Relaxed surfaces of NaSbO3 (Pm-3m)

Miller indices refer to the conventional cell with roughly a = 4.0 Å. A slab's termination, or an adsorbate's site, needn't be the most stable one. Unless it was free, the lattice is the bulk crystal's, which may come from another functional.

A (100) slab (8 Na, 24 O and 8 Sb atoms), relaxed in r2SCAN with the first 16 atoms held:
40
Lattice="3.9001 0 0 0 7.8002 0 0 0 30.4204" pbc="T T F"
Sb 0 0 13.26
O 1.95 0 13.26
O 0 1.95 13.26
Sb 0 3.9 13.26
O 1.95 3.9 13.26
O 0 5.85 13.26
O 0 0 15.21
Na 1.95 1.95 15.21
O 0 3.9 15.21
Na 1.95 5.85 15.21
Sb 0 0 17.16
O 1.95 0 17.16
O 0 1.95 17.16
Sb 0 3.9 17.16
O 1.95 3.9 17.16
O 0 5.85 17.16
Na 1.95 2.724 7.301
O 0 3.986 7.44
O 0 1.739 8.813
O 1.95 7.58 9.073
Sb 0 3.887 9.302
Sb 0 7.726 9.442
O 1.95 3.687 9.568
O 0 5.829 9.833
O 0 0.319 11.311
O 0 3.663 11.304
Na 1.95 5.575 11.26
Na 1.95 2.068 11.438
Na 1.95 5.968 18.982
O 0 4.219 19.109
O 0 7.563 19.117
Na 1.95 1.675 19.161
O 0 1.929 20.587
O 1.95 7.587 20.852
Sb 0 3.826 20.978
Sb 0 7.787 21.119
O 1.95 3.68 21.348
O 0 5.639 21.608
O 0 0.086 22.981
Na 1.95 6.624 23.119

A (100) slab (4 Na, 12 O and 4 Sb atoms), relaxed in r2SCAN with the first 10 atoms held:
20
Lattice="3.9001 0 0 0 3.9001 0 0 0 28.4704" pbc="T T F"
O 0 0 11.31
Na 1.95 1.95 11.31
Sb 0 0 13.26
O 1.95 0 13.26
O 0 1.95 13.26
O 0 0 15.21
Na 1.95 1.95 15.21
Sb 0 0 17.16
O 1.95 0 17.16
O 0 1.95 17.16
O 0 0 7.419
Na 1.95 1.95 7.479
Sb 0 0 9.32
O 1.95 0 9.45
O 0 1.95 9.45
Na 1.95 1.95 19.045
O 0 0 19.136
Sb 0 0 21.075
O 1.95 0 21.267
O 0 1.95 21.267

A (110) slab (6 Na, 18 O and 6 Sb atoms), relaxed in r2SCAN with the first 12 atoms held:
30
Lattice="3.9001 0 0 0 5.5156 0 0 0 31.3667" pbc="T T F"
O 0 1.379 12.926
O 0 4.137 12.926
Na 1.95 0 14.304
Sb 0 2.758 14.304
O 1.95 2.758 14.304
O 0 1.379 15.683
O 0 4.137 15.683
Sb 0 0 17.062
O 1.95 0 17.062
Na 1.95 2.758 17.062
O 0 1.379 18.441
O 0 4.137 18.441
O 0 4.136 7.66
Na 1.95 5.367 8.162
O 1.95 2.286 8.617
Sb 0 2.735 8.876
O 0 0.955 9.79
O 0 3.71 10.529
Sb 0 5.473 11.498
O 1.95 0.04 11.578
Na 1.95 2.764 11.773
Na 1.95 0.006 19.594
O 1.95 2.797 19.789
Sb 0 2.715 19.869
O 0 0.952 20.838
O 0 3.713 21.577
Sb 0 5.492 22.49
O 1.95 5.044 22.75
Na 1.95 2.609 23.205
O 0 1.378 23.707

A (211) slab (7 Na, 21 O and 7 Sb atoms), relaxed in r2SCAN with the first 13 atoms held:
35
Lattice="5.5156 0 0 0 6.7552 0 0 0 25.9655" pbc="T T F"
Sb 2.758 0 11.391
O 0 3.378 11.391
Na 2.758 3.378 11.391
O 1.379 5.629 12.187
O 4.137 5.629 12.187
Na 0 1.126 12.983
O 2.758 1.126 12.983
Sb 0 4.503 12.983
O 1.379 3.378 13.779
O 4.137 3.378 13.779
Sb 2.758 2.252 14.575
O 0 5.629 14.575
Na 2.758 5.629 14.575
O 2.934 5.229 6.83
Na 3.372 0.653 7.686
O 0.031 0.978 8.322
Sb 2.6 4.342 8.38
O 0.84 3.794 8.85
O 3.666 2.953 9.083
O 2.889 5.709 9.698
Sb 5.496 2.158 9.774
Na 5.452 5.802 9.903
O 1.608 1.347 10.58
O 4.367 0.989 10.849
O 4.367 1.263 15.117
O 1.608 0.905 15.385
Na 5.452 3.205 16.063
Sb 5.496 0.093 16.192
O 2.889 3.298 16.267
O 3.666 6.054 16.883
O 0.84 5.212 17.116
O 0.031 1.274 17.643
Sb 2.6 4.665 17.585
Na 3.372 1.599 18.279
O 2.934 3.778 19.136

A (210) slab (6 Na, 18 O and 6 Sb atoms), relaxed in r2SCAN with the first 10 atoms held:
30
Lattice="3.9001 0 0 0 8.7209 0 0 0 24.413" pbc="T T F"
O 0 0 10.898
Na 1.95 4.36 10.898
O 0 2.616 11.77
Sb 0 6.977 11.77
O 1.95 6.977 11.77
Na 1.95 0.872 12.643
O 0 5.233 12.643
Sb 0 3.488 13.515
O 1.95 3.488 13.515
O 0 7.849 13.515
O 0 6.907 7.316
Na 1.95 2.596 7.773
Na 1.95 8.135 7.81
O 1.95 5.008 8.011
O 0 0.96 8.228
Sb 0 5.357 8.329
O 0 3.47 8.801
Sb 0 1.715 9.99
O 1.95 1.996 10.067
O 0 5.849 10.167
O 0 1.658 14.15
Na 1.95 6.364 14.202
O 1.95 8.641 15.122
Sb 0 0.045 15.286
O 0 4.067 15.437
O 0 6.845 15.933
Na 1.95 2.321 16.398
O 0 1.096 16.847
Sb 0 5.252 16.948
O 1.95 4.974 17.465

A (310) slab (18 Na, 54 O and 18 Sb atoms), relaxed in r2SCAN with the first 34 atoms held:
90
Lattice="7.8002 0 0 0 12.3332 0 0 0 25.9199" pbc="T T F"
O 0 1.85 11.11
O 3.9 1.85 11.11
O 0 8.017 11.11
O 3.9 8.017 11.11
Na 1.95 0 11.727
Na 5.85 0 11.727
Sb 0 6.167 11.727
O 1.95 6.167 11.727
Sb 3.9 6.167 11.727
O 5.85 6.167 11.727
O 0 4.317 12.343
O 3.9 4.317 12.343
O 0 10.483 12.343
O 3.9 10.483 12.343
Sb 0 2.467 12.96
O 1.95 2.467 12.96
Sb 3.9 2.467 12.96
O 5.85 2.467 12.96
Na 1.95 8.633 12.96
Na 5.85 8.633 12.96
O 0 0.617 13.577
O 3.9 0.617 13.577
O 0 6.783 13.577
O 3.9 6.783 13.577
Na 1.95 4.933 14.193
Na 5.85 4.933 14.193
Sb 0 11.1 14.193
O 1.95 11.1 14.193
Sb 3.9 11.1 14.193
O 5.85 11.1 14.193
O 0 3.083 14.81
O 3.9 3.083 14.81
O 0 9.25 14.81
O 3.9 9.25 14.81
O 0 0.243 7.56
O 3.9 0.243 7.56
O 1.95 5.257 7.604
O 5.85 5.257 7.604
Na 1.95 11.161 7.848
Na 5.85 11.161 7.848
Sb 0 4.887 8.05
Sb 3.9 4.887 8.05
O 0 9.288 8.642
O 3.9 9.288 8.642
O 0 3.125 8.726
O 3.9 3.125 8.726
Sb 0 1.174 9.201
Sb 3.9 1.174 9.201
Na 1.95 7.736 9.248
Na 5.85 7.736 9.248
O 1.95 1.308 9.407
O 5.85 1.308 9.407
O 0 5.711 9.784
O 3.9 5.711 9.784
O 0 11.793 10.143
O 3.9 11.793 10.143
Sb 0 9.877 10.449
Sb 3.9 9.877 10.449
Na 1.95 3.406 10.588
Na 5.85 3.406 10.588
O 1.95 9.846 10.595
O 5.85 9.846 10.595
Na 1.95 0.975 15.164
Na 5.85 0.975 15.164
O 1.95 6.928 15.41
O 5.85 6.928 15.41
Sb 0 7.466 15.45
Sb 3.9 7.466 15.45
O 0 12.052 15.92
O 3.9 12.052 15.92
O 1.95 2.833 16.556
O 5.85 2.833 16.556
Sb 0 3.092 16.771
Sb 3.9 3.092 16.771
O 0 4.894 17.218
O 3.9 4.894 17.218
O 0 7.719 17.303
O 3.9 7.719 17.303
Na 1.95 6.059 17.667
Na 5.85 6.059 17.667
O 1.95 12.083 17.781
O 5.85 12.083 17.781
Sb 0 12.089 17.853
Sb 3.9 12.089 17.853
O 0 1.695 18.124
O 3.9 1.695 18.124
Na 1.95 9.433 18.216
Na 5.85 9.433 18.216
O 0 10.496 18.806
O 3.9 10.496 18.806
